Relaxed point defects in In2ZnSnN4 (I-42m)

Each is one defect in a periodic cell, named by the atoms that it adds and removes. Nearby atoms may have rearranged, and its site needn't be the most stable one. Unless it was free, the lattice is the bulk crystal's, which may come from another functional.

In in place of one Zn atom (In17N32Sn8Zn7, charge +1), loosely relaxed in r2SCAN:
64
Lattice="-9.7498 0 0 0 -9.7498 0 -4.8749 -4.8749 9.7858" pbc="T T T"
Sn -2.469 -7.277 0.004
Zn -4.872 -4.874 0
Sn -7.277 -2.468 0.007
N -8.489 -8.488 1.197
N -3.66 -8.529 1.151
N -6.078 -6.076 1.16
N -1.217 -6.085 1.151
N -8.532 -3.658 1.151
N -3.671 -3.669 1.161
N -1.257 -1.256 1.196
N -6.086 -1.214 1.151
In -7.278 -9.759 2.474
In -2.468 -9.739 2.474
In -9.759 -7.277 2.474
In -4.873 -7.304 2.454
In -7.304 -4.872 2.454
In -2.442 -4.874 2.456
In -9.737 -2.466 2.474
In -4.874 -2.441 2.454
N -8.526 -10.969 3.735
N -3.657 -10.98 3.747
N -10.968 -8.528 3.732
N -6.089 -8.517 3.745
N -8.516 -6.089 3.747
N -3.648 -6.099 3.748
N -10.978 -3.657 3.745
N -6.098 -3.649 3.746
Zn -7.31 -12.184 4.891
Sn -9.748 -9.749 4.892
Sn -4.873 -9.748 4.89
Zn -12.183 -7.313 4.89
Zn -7.308 -7.31 4.893
Sn -9.748 -4.873 4.891
Sn -4.873 -4.873 4.892
Zn -12.185 -2.437 4.893
N -10.973 -10.971 6.038
N -6.103 -10.961 6.038
N -8.525 -8.522 6.038
N -3.644 -8.533 6.037
N -10.964 -6.101 6.038
N -8.535 -3.641 6.037
N -6.094 -6.091 6.052
N -3.655 -3.652 6.051
In -9.749 -12.179 7.33
In -4.864 -12.154 7.31
In -12.178 -9.748 7.33
In -7.318 -9.747 7.329
In -9.748 -7.317 7.329
In -4.882 -7.342 7.309
In -12.155 -4.862 7.31
In -7.343 -4.881 7.309
N -10.961 -13.407 8.634
N -6.133 -13.363 8.589
N -13.408 -10.96 8.632
N -8.546 -10.949 8.623
N -10.95 -8.546 8.627
N -6.089 -8.534 8.634
N -13.364 -6.133 8.589
N -8.535 -6.089 8.631
In -14.622 -14.622 9.783
Zn -9.746 -14.623 9.784
Sn -12.153 -12.152 9.776
Zn -14.623 -9.748 9.784
Sn -7.343 -7.342 9.778

In in place of one Sn atom (In17N32Sn7Zn8, charge -1), relaxed in r2SCAN:
64
Lattice="-9.7498 0 0 0 -9.7498 0 -4.8749 -4.8749 9.7858" pbc="T T T"
Zn -9.751 -9.751 0.011
N -3.668 -8.533 1.143
N -6.091 -6.087 1.148
N -1.218 -6.083 1.142
N -8.537 -3.664 1.143
N -3.663 -3.659 1.149
N -6.087 -1.214 1.141
N -8.533 -8.53 1.156
N -1.221 -1.219 1.158
In -4.874 -7.312 2.441
In -7.316 -4.873 2.442
In -2.438 -4.878 2.441
In -4.879 -2.434 2.441
In -7.32 -9.762 2.454
In -2.434 -9.739 2.455
In -9.763 -7.318 2.453
In -9.74 -2.431 2.456
N -8.483 -11.017 3.708
N -3.658 -10.977 3.737
N -11.021 -8.48 3.704
N -6.095 -8.523 3.732
N -8.525 -6.094 3.736
N -3.661 -6.091 3.735
N -10.979 -3.658 3.734
N -6.092 -3.659 3.731
Zn -12.186 -12.185 4.907
In -9.754 -9.749 4.888
Sn -4.877 -9.75 4.889
Zn -7.316 -7.315 4.906
Zn -2.438 -7.314 4.874
Sn -9.752 -4.876 4.89
Sn -4.878 -4.875 4.889
Zn -7.315 -2.435 4.874
N -6.096 -10.973 6.047
N -3.661 -8.524 6.047
N -10.978 -6.091 6.048
N -6.092 -6.088 6.048
N -8.528 -3.656 6.047
N -3.665 -3.66 6.049
N -11.021 -11.015 6.074
N -8.487 -8.481 6.072
In -9.764 -12.18 7.326
In -4.876 -12.186 7.34
In -12.183 -9.761 7.327
In -7.321 -9.736 7.326
In -9.739 -7.319 7.326
In -4.88 -7.314 7.339
In -12.188 -4.871 7.339
In -7.316 -4.876 7.339
N -10.967 -13.416 8.64
N -6.09 -13.412 8.635
N -13.419 -10.964 8.638
N -8.534 -10.966 8.623
N -10.968 -8.532 8.626
N -6.085 -8.534 8.64
N -13.414 -6.088 8.632
N -8.537 -6.082 8.638
Sn -12.19 -12.188 9.782
Sn -7.316 -12.187 9.782
Zn -9.75 -9.749 9.771
Zn -4.876 -9.749 9.782
Sn -12.188 -7.314 9.781
Sn -7.313 -7.311 9.782
Zn -9.751 -4.874 9.782
